Relaxed structures: P63/mmc AgCoO2(0001) on C2/c SnNb2O6(100)

4 cells of AgCoO2(0001) on 1 of SnNb2O6(100), with [1-100] along [010]; the film is strained by −1.3% and −2.7% in the plane and +1.0% along its normal. The learned potential PET-MAD placed the film on the substrate, for up to three pairs of terminations. DFT then relaxed up to 6 Å on each side of the interface, with the rest of the substrate held and the rest of the film rigid, and the same atoms of each slab alone.

The interface (16 Ag, 16 Co, 12 Nb, 68 O and 6 Sn atoms), relaxed in r2SCAN+rVV10:
118
Lattice="4.8764 0 0 0 5.5504 0 0 0 64" pbc="T T F"
Sn 1.002 0.714 6.905
O 1.975 4.568 7.678
O 2.613 1.699 7.799
O 4.797 0.149 8.756
O 0.109 2.809 8.848
Nb 1.266 4.153 9.314
Nb 3.534 1.459 9.351
O 2.186 0.389 10.241
O 2.714 3.182 10.213
O 0.252 4.394 11.216
O 4.595 1.603 11.275
Nb 1.17 0.624 12.117
Nb 3.706 3.399 12.117
O 2.236 2.053 12.575
O 2.641 4.829 12.575
O 0.387 0.192 13.774
O 4.489 2.967 13.774
Sn 3.736 1.088 15.011
Sn 1.141 3.863 15.011
O 0.387 1.984 16.247
O 4.489 4.759 16.247
O 2.236 0.122 17.446
O 2.641 2.897 17.446
Nb 1.17 1.551 17.904
Nb 3.706 4.326 17.904
O 4.569 0.594 18.754
O 0.307 3.369 18.754
O 2.131 1.731 19.807
O 2.745 4.506 19.807
Nb 3.608 0.774 20.657
Nb 1.268 3.55 20.657
O 4.674 2.203 21.114
O 0.203 4.978 21.114
O 2.825 0.342 22.313
O 2.051 3.117 22.313
Sn 1.298 1.238 23.55
Sn 3.579 4.013 23.55
O 2.825 2.134 24.786
O 2.051 4.909 24.786
O 4.674 0.272 25.985
O 0.203 3.047 25.985
Nb 3.607 1.691 26.441
Nb 1.272 4.467 26.449
O 2.163 0.709 27.338
O 2.733 3.494 27.291
O 4.594 1.88 28.329
O 0.27 4.678 28.322
Nb 1.174 0.93 29.209
Nb 3.73 3.662 29.195
O 2.293 2.293 29.685
O 2.551 4.993 29.765
O 4.666 3.281 30.749
O 0.416 0.479 30.871
Sn 1.23 4.318 31.829
Ag 4.734 1.268 32.849
Ag 3.572 3.997 33.173
O 0.063 1.36 34.915
O 2.535 2.751 34.879
O 0.064 4.132 34.916
O 2.532 5.506 34.87
Co 1.717 1.353 35.846
Co 4.13 2.74 35.89
Co 1.71 4.131 35.855
Co 4.126 5.52 35.881
O 0.89 2.737 36.845
O 0.888 5.521 36.842
O 3.307 1.352 36.854
O 3.312 4.13 36.857
Ag 3.308 1.333 38.963
Ag 0.87 2.721 38.963
Ag 3.308 4.109 38.963
Ag 0.87 5.496 38.963
O 3.304 1.335 41.08
O 0.866 2.723 41.08
O 3.304 4.11 41.08
O 0.866 5.498 41.08
Co 1.685 1.335 42.055
Co 4.123 2.723 42.055
Co 1.685 4.11 42.055
Co 4.123 5.498 42.055
O 0.066 1.335 43.03
O 2.504 2.723 43.03
O 0.066 4.11 43.03
O 2.504 5.498 43.03
Ag 0.062 1.338 45.147
Ag 2.5 2.726 45.147
Ag 0.062 4.113 45.147
Ag 2.5 5.501 45.147
O 0.063 1.337 47.263
O 2.501 2.724 47.263
O 0.063 4.112 47.263
O 2.501 5.5 47.263
Co 1.683 1.336 48.238
Co 4.121 2.723 48.238
Co 1.683 4.111 48.238
Co 4.121 5.498 48.238
O 3.303 1.335 49.212
O 0.864 2.723 49.212
O 3.303 4.11 49.212
O 0.864 5.498 49.212
Ag 3.308 1.333 51.33
Ag 0.87 2.721 51.33
Ag 3.308 4.109 51.33
Ag 0.87 5.496 51.33
O 3.323 1.335 53.444
O 0.852 2.721 53.428
O 3.323 4.11 53.444
O 0.852 5.497 53.428
Co 1.69 1.334 54.372
Co 4.125 2.722 54.426
Co 1.69 4.11 54.372
Co 4.125 5.497 54.426
O 2.478 2.722 55.345
O 2.478 5.497 55.345
O 0.096 1.334 55.386
O 0.096 4.11 55.386
Ag 1.048 2.733 57.105
Ag 1.048 5.509 57.105

The strained slab of P63/mmc AgCoO2(0001) alone (16 Ag, 16 Co and 32 O atoms), relaxed in r2SCAN+rVV10:
64
Lattice="4.8764 0 0 0 5.5504 0 0 0 38.4" pbc="T T F"
Ag 3.426 1.264 7.175
Ag 3.423 4.039 7.176
O 2.492 2.657 8.939
O 2.492 5.433 8.939
O 0.005 1.27 8.962
O 0.005 4.045 8.962
Co 1.647 1.27 9.901
Co 4.09 2.657 9.938
Co 1.647 4.045 9.901
Co 4.09 5.433 9.938
O 3.257 1.27 10.909
O 0.839 2.658 10.895
O 3.257 4.045 10.909
O 0.839 5.433 10.895
Ag 3.264 1.272 13.015
Ag 0.826 2.659 13.015
Ag 3.264 4.047 13.015
Ag 0.826 5.435 13.015
O 3.26 1.274 15.132
O 0.822 2.661 15.132
O 3.26 4.049 15.132
O 0.822 5.436 15.132
Co 1.641 1.274 16.108
Co 4.079 2.661 16.108
Co 1.641 4.049 16.108
Co 4.079 5.437 16.108
O 0.022 1.274 17.083
O 2.46 2.661 17.083
O 0.022 4.049 17.083
O 2.46 5.436 17.083
Ag 0.018 1.277 19.199
Ag 2.456 2.664 19.199
Ag 0.018 4.052 19.199
Ag 2.456 5.439 19.199
O 0.019 1.275 21.316
O 2.457 2.663 21.316
O 0.019 4.051 21.316
O 2.457 5.438 21.316
Co 1.639 1.274 22.291
Co 4.077 2.662 22.291
Co 1.639 4.05 22.291
Co 4.077 5.437 22.291
O 3.259 1.274 23.265
O 0.82 2.661 23.265
O 3.259 4.049 23.265
O 0.82 5.436 23.265
Ag 3.264 1.272 25.382
Ag 0.826 2.659 25.382
Ag 3.264 4.047 25.382
Ag 0.826 5.435 25.382
O 3.279 1.273 27.496
O 0.808 2.66 27.481
O 3.279 4.048 27.496
O 0.808 5.435 27.481
Co 1.646 1.273 28.424
Co 1.646 4.048 28.424
Co 4.081 2.66 28.479
Co 4.081 5.436 28.479
O 0.052 1.273 29.438
O 2.434 2.661 29.398
O 0.052 4.048 29.438
O 2.434 5.436 29.398
Ag 1.004 2.672 31.157
Ag 1.004 5.447 31.157
